Relaxed structures: Pm-3m SrMg(110) on Pnma SnS(100)

5 cells of SrMg(110) on 7 of SnS(100), with [1-10] along [011]; the film is strained by +1.5% and −2.1% in the plane and +0.1% along its normal. The learned potential PET-MAD placed the film on the substrate, for up to three pairs of terminations. DFT then relaxed up to 6 Å on each side of the interface, with the rest of the substrate held and the rest of the film rigid, and the same atoms of each slab alone.

The interface (20 Mg, 56 S, 56 Sn and 20 Sr atoms), relaxed in r2SCAN+rVV10:
152
Lattice="3.9622 4.4259 0 -15.8489 13.2777 0 0 0 44.8" pbc="T T F"
Sn -0.996 3.968 6.837
Sn 2.967 3.968 6.837
Sn -8.92 8.394 6.837
Sn -4.958 8.394 6.837
Sn -0.996 8.394 6.837
Sn -12.882 12.82 6.837
Sn -8.92 12.82 6.837
S 0.986 2.235 7.2
S -6.939 6.661 7.2
S -2.977 6.661 7.2
S 0.986 6.661 7.2
S -10.901 11.087 7.2
S -6.939 11.087 7.2
S -10.901 15.512 7.2
S -4.96 4.435 9.401
S -0.997 4.435 9.401
S 2.965 4.435 9.401
S -8.922 8.861 9.401
S -4.96 8.861 9.401
S -12.884 13.287 9.401
S -8.922 13.287 9.401
Sn 0.98 1.739 9.749
Sn -6.944 6.165 9.749
Sn -2.982 6.165 9.749
Sn 0.98 6.165 9.749
Sn -10.906 10.591 9.749
Sn -6.944 10.591 9.749
Sn -10.906 15.017 9.749
Sn -0.991 2.769 12.447
Sn -4.953 7.195 12.447
Sn -0.991 7.195 12.447
Sn -12.877 11.621 12.447
Sn -8.915 11.621 12.447
Sn -4.953 11.621 12.447
Sn -12.877 16.047 12.447
S -2.972 4.495 12.794
S 0.991 4.495 12.794
S -6.934 8.921 12.794
S -2.972 8.921 12.794
S -14.858 13.347 12.794
S -10.896 13.347 12.794
S -6.934 13.347 12.794
S -0.991 2.282 15.038
S -4.953 6.708 15.038
S -0.991 6.708 15.038
S -12.877 11.134 15.038
S -8.915 11.134 15.038
S -4.953 11.134 15.038
S -12.877 15.56 15.038
Sn -2.972 4.982 15.384
Sn 0.991 4.982 15.384
Sn -10.896 9.408 15.384
Sn -6.934 9.408 15.384
Sn -2.972 9.408 15.384
Sn -14.858 13.834 15.384
Sn -10.896 13.834 15.384
Sn -0.991 3.869 18.029
Sn 2.972 3.869 18.029
Sn -8.915 8.295 18.029
Sn -4.953 8.295 18.029
Sn -0.991 8.295 18.029
Sn -12.877 12.721 18.029
Sn -8.915 12.721 18.029
S 0.991 2.144 18.375
S -6.934 6.569 18.375
S -2.972 6.569 18.375
S 0.991 6.569 18.375
S -10.896 10.995 18.375
S -6.934 10.995 18.375
S -10.896 15.421 18.375
S -4.953 4.356 20.619
S -0.991 4.356 20.619
S 2.972 4.356 20.619
S -8.915 8.782 20.619
S -4.953 8.782 20.619
S -12.877 13.208 20.619
S -8.915 13.208 20.619
Sn 0.991 1.656 20.966
Sn -6.934 6.082 20.966
Sn -2.972 6.082 20.966
Sn 0.991 6.082 20.966
Sn -10.896 10.508 20.966
Sn -6.934 10.508 20.966
Sn -10.896 14.934 20.966
Sn -4.99 7.368 23.423
Sn -8.74 7.546 23.415
Sn -12.888 11.683 23.38
Sn -13.025 16.39 23.46
S -6.777 9.12 23.756
Sn -8.591 11.89 23.786
S -14.805 13.33 23.813
S -10.792 13.367 23.889
Sn -1.054 6.994 24.017
S -2.995 8.949 23.977
S -10.598 9.421 24.03
S -2.933 4.198 24.337
S 1.381 4.99 24.419
Sn -0.88 2.439 24.668
S -8.684 7.348 26.047
S -5.053 6.577 26.092
S -12.836 11.351 26.098
S -12.805 15.482 26.061
Sn -3.236 9.736 26.442
Sn -11.291 13.428 26.394
Sn -10.01 9.587 26.497
S -8.531 11.602 26.467
Sn -3.541 4.544 26.736
Sn -14.958 12.839 26.66
S -1.331 7.116 26.757
S -0.824 2.438 27.411
Sr -6.19 11.264 28.422
Sr -8.871 14.006 28.471
Sr 1.955 2.198 28.723
Sr -0.784 4.991 28.724
Sr -4.008 7.323 28.662
Mg -1.242 1.337 29.624
Mg -11.785 12.856 29.585
Mg -3.11 10.21 29.656
Mg -9.612 10.332 29.71
Sn -10.693 16.548 29.732
Mg -4.482 4.039 29.776
Sn -7.072 8.521 29.769
Mg 1.108 4.122 31.804
Mg -2.119 6.777 31.869
Mg -5.162 9.332 31.866
Mg -8.442 12.157 31.858
Mg -11.526 14.799 31.99
Sr -2.435 3.217 32.416
Sr -11.978 11.187 32.381
Sr -15.124 13.898 32.441
Sr -5.604 5.899 32.506
Sr -8.852 8.473 32.48
Sr -0.483 5.446 35.258
Sr -3.653 8.101 35.258
Sr -6.823 10.757 35.258
Sr -9.992 13.412 35.258
Sr -13.162 16.068 35.258
Mg -0.873 1.909 35.354
Mg -4.043 4.564 35.354
Mg -7.213 7.22 35.354
Mg -10.383 9.875 35.354
Mg -13.553 12.531 35.354
Mg 1.1 4.12 38.082
Mg -2.07 6.775 38.082
Mg -5.239 9.431 38.082
Mg -8.409 12.086 38.082
Mg -11.579 14.742 38.082
Sr -2.468 3.234 38.265
Sr -5.638 5.889 38.265
Sr -8.808 8.545 38.265
Sr -11.978 11.2 38.265
Sr -15.147 13.856 38.265

The strained slab of Pm-3m SrMg(110) alone (20 Mg and 20 Sr atoms), relaxed in r2SCAN+rVV10:
40
Lattice="3.9622 4.4259 0 -15.8489 13.2777 0 0 0 22.4" pbc="T T F"
Sr -0.103 5.319 6.67
Sr -3.273 7.975 6.67
Sr -6.442 10.631 6.67
Sr -9.612 13.286 6.67
Sr -12.782 15.942 6.67
Mg -0.499 1.779 6.936
Mg -3.669 4.434 6.936
Mg -6.839 7.09 6.936
Mg -10.008 9.745 6.936
Mg -13.178 12.401 6.936
Mg 1.484 3.993 9.549
Mg -1.686 6.648 9.549
Mg -4.856 9.304 9.549
Mg -8.025 11.959 9.549
Mg -11.195 14.615 9.549
Sr -2.082 3.107 9.738
Sr -5.252 5.763 9.738
Sr -8.421 8.419 9.738
Sr -11.591 11.074 9.738
Sr -14.761 13.73 9.738
Sr -0.101 5.32 12.661
Sr -3.271 7.976 12.661
Sr -6.441 10.632 12.661
Sr -9.611 13.287 12.661
Sr -12.781 15.943 12.661
Mg -0.492 1.783 12.757
Mg -3.662 4.439 12.757
Mg -6.832 7.094 12.757
Mg -10.001 9.75 12.757
Mg -13.171 12.405 12.757
Mg 1.482 3.994 15.484
Mg -1.688 6.65 15.484
Mg -4.858 9.305 15.484
Mg -8.028 11.961 15.484
Mg -11.198 14.616 15.484
Sr -2.087 3.108 15.668
Sr -5.257 5.764 15.668
Sr -8.426 8.419 15.668
Sr -11.596 11.075 15.668
Sr -14.766 13.73 15.668
